Relaxed structures: Pm-3m CuAu3(110) on F-43m ZnSe(110)

1 cell of CuAu3(110) on 1 of ZnSe(110), with [001] along [1-10]; the film is strained by −0.2% and −0.2% in the plane and +0.6% along its normal. The learned potential PET-MAD placed the film on the substrate, for up to three pairs of terminations. DFT then relaxed up to 6 Å on each side of the interface, with the rest of the substrate held and the rest of the film rigid, and the same atoms of each slab alone.

The interface (15 Au, 5 Cu, 10 Se and 10 Zn atoms), relaxed in r2SCAN+rVV10:
40
Lattice="3.9914 0 0 0 5.6447 0 0 0 46.08" pbc="T T F"
Se 3.988 4.357 6.726
Zn 1.991 3.236 7.358
Zn 0.001 5.633 8.795
Se 1.995 1.408 8.896
Zn 1.997 2.833 10.894
Se 0.001 4.252 10.851
Zn 0 0 12.864
Se 1.996 1.411 12.864
Zn 1.996 2.822 14.86
Se 0 4.234 14.86
Zn 0 0 16.856
Se 1.996 1.411 16.856
Zn 1.996 2.822 18.851
Se 0 4.234 18.851
Se 2.001 1.396 20.819
Zn 0.005 5.632 20.876
Zn 2.004 2.889 22.727
Se 0.009 4.254 22.903
Se 2.008 1.409 24.684
Zn 0.014 5.609 25.019
Au 2.012 4.876 26.686
Cu 2.012 2.235 26.852
Au 0.016 0.713 27.961
Au 0.016 3.555 28.027
Au 2.012 2.135 29.468
Cu 2.013 4.96 29.499
Au 0.017 0.73 30.865
Au 0.017 3.556 30.891
Cu 2.013 2.164 32.302
Au 2.013 4.986 32.302
Au 0.017 0.753 33.725
Au 0.017 3.575 33.725
Cu 2.012 4.989 35.145
Au 2.014 2.165 35.155
Au 0.017 0.743 36.539
Au 0.016 3.587 36.539
Au 2.014 4.987 38.037
Cu 2.013 2.167 38.072
Au 0.019 0.81 39.349
Au 0.018 3.521 39.352

The strained slab of Pm-3m CuAu3(110) alone (15 Au and 5 Cu atoms), relaxed in r2SCAN+rVV10:
20
Lattice="3.9914 0 0 0 5.6447 0 0 0 25.6" pbc="T T F"
Au 2.013 4.963 6.53
Cu 2.013 2.14 6.652
Au 0.018 0.751 7.702
Au 0.018 3.529 7.7
Cu 2.014 4.966 9.231
Au 2.015 2.143 9.252
Au 0.02 0.722 10.609
Au 0.02 3.565 10.609
Cu 2.016 2.145 12.04
Au 2.016 4.967 12.04
Au 0.021 0.734 13.463
Au 0.021 3.556 13.463
Au 2.017 2.147 14.894
Cu 2.015 4.97 14.883
Au 0.021 0.724 16.277
Au 0.02 3.568 16.277
Cu 2.016 2.149 17.81
Au 2.017 4.968 17.775
Au 0.022 0.791 19.087
Au 0.021 3.502 19.09

The interface (15 Au, 5 Cu, 10 Se and 10 Zn atoms), relaxed in r2SCAN+rVV10:
40
Lattice="3.9914 0 0 0 5.6447 0 0 0 46.08" pbc="T T F"
Se 3.988 4.357 6.518
Zn 1.991 3.236 7.15
Zn 0.001 5.633 8.586
Se 1.995 1.408 8.688
Se 0.001 4.252 10.643
Zn 1.997 2.833 10.686
Zn 0 0 12.656
Se 1.996 1.411 12.656
Zn 1.996 2.822 14.652
Se 0 4.234 14.652
Zn 0 0 16.647
Se 1.996 1.411 16.647
Zn 1.996 2.822 18.643
Se 0 4.234 18.643
Se 2.007 1.401 20.618
Zn 0.012 5.643 20.64
Zn 2.005 2.825 22.592
Se 0.02 4.239 22.641
Se 1.981 1.375 24.58
Zn 3.929 5.518 24.784
Au 3.052 3.305 25.905
Au 0.949 4.865 27.108
Cu 1.009 2.009 27.157
Au 2.943 0.677 28.387
Au 2.941 3.51 28.668
Au 0.94 1.934 29.92
Cu 0.966 4.83 29.946
Au 2.942 0.5 31.333
Au 2.93 3.31 31.425
Cu 0.932 1.943 32.785
Au 0.932 4.766 32.785
Au 2.928 0.532 34.208
Au 2.928 3.354 34.208
Au 0.933 1.898 35.628
Cu 0.931 4.821 35.634
Au 2.927 3.467 36.928
Au 2.928 0.617 37.255
Cu 0.933 1.943 38.373
Au 0.933 4.775 38.513
Au 2.93 3.059 39.604

The strained slab of Pm-3m CuAu3(110) alone (15 Au and 5 Cu atoms), relaxed in r2SCAN+rVV10:
20
Lattice="3.9914 0 0 0 5.6447 0 0 0 26.88" pbc="T T F"
Au 2.974 3.104 6.667
Au 0.978 4.796 7.712
Cu 0.979 1.946 7.849
Au 2.974 0.63 8.957
Au 2.974 3.484 9.341
Au 0.979 1.887 10.574
Cu 0.978 4.809 10.579
Au 2.974 0.479 11.962
Au 2.974 3.295 12.065
Cu 0.979 1.943 13.421
Au 0.979 4.765 13.421
Au 2.974 0.531 14.844
Au 2.974 3.354 14.844
Au 0.98 1.897 16.264
Cu 0.978 4.821 16.27
Au 2.974 3.466 17.565
Au 2.974 0.616 17.892
Cu 0.98 1.942 19.01
Au 0.979 4.774 19.149
Au 2.977 3.059 20.241

The interface (15 Au, 5 Cu, 10 Se and 10 Zn atoms), relaxed in r2SCAN+rVV10:
40
Lattice="3.9914 0 0 0 5.6447 0 0 0 46.08" pbc="T T F"
Se 3.988 4.357 6.594
Zn 1.991 3.236 7.226
Zn 0.001 5.633 8.663
Se 1.995 1.408 8.764
Se 0.001 4.252 10.719
Zn 1.997 2.833 10.762
Zn 0 0 12.732
Se 1.996 1.411 12.732
Zn 1.996 2.822 14.728
Se 0 4.234 14.728
Zn 0 0 16.723
Se 1.996 1.411 16.723
Zn 1.996 2.822 18.719
Se 0 4.234 18.719
Zn 3.987 0.008 20.718
Se 1.993 1.411 20.699
Zn 2.01 2.868 22.658
Se 0.005 4.245 22.716
Se 1.907 1.444 24.611
Zn 3.921 0.012 24.711
Au 3.111 1.722 26.888
Au 3.168 4.586 26.913
Cu 1.109 0.284 28.263
Au 1.122 3.118 28.292
Au 3.114 1.661 29.674
Au 3.098 4.487 29.726
Au 1.125 0.271 31.111
Cu 1.126 3.085 31.121
Au 3.134 1.673 32.535
Au 3.134 4.496 32.535
Cu 1.138 0.262 33.958
Au 1.138 3.085 33.958
Au 3.134 1.682 35.38
Au 3.133 4.485 35.381
Au 1.138 0.263 36.727
Cu 1.133 3.087 36.763
Au 3.134 1.655 38.304
Au 3.134 4.518 38.308
Cu 1.139 0.266 39.341
Au 1.139 3.085 39.492

The strained slab of Pm-3m CuAu3(110) alone (15 Au and 5 Cu atoms), relaxed in r2SCAN+rVV10:
20
Lattice="3.9914 0 0 0 5.6447 0 0 0 25.6" pbc="T T F"
Au 3.097 1.65 6.52
Au 3.097 4.589 6.52
Cu 1.101 0.297 7.792
Au 1.101 3.119 7.833
Au 3.097 1.714 9.313
Au 3.097 4.523 9.313
Au 1.102 0.296 10.693
Cu 1.101 3.119 10.695
Au 3.098 1.707 12.134
Au 3.098 4.529 12.134
Cu 1.102 0.296 13.557
Au 1.102 3.118 13.557
Au 3.097 1.716 14.979
Au 3.097 4.519 14.981
Au 1.102 0.296 16.326
Cu 1.096 3.12 16.363
Au 3.098 1.689 17.903
Au 3.097 4.552 17.907
Cu 1.103 0.3 18.941
Au 1.102 3.119 19.092
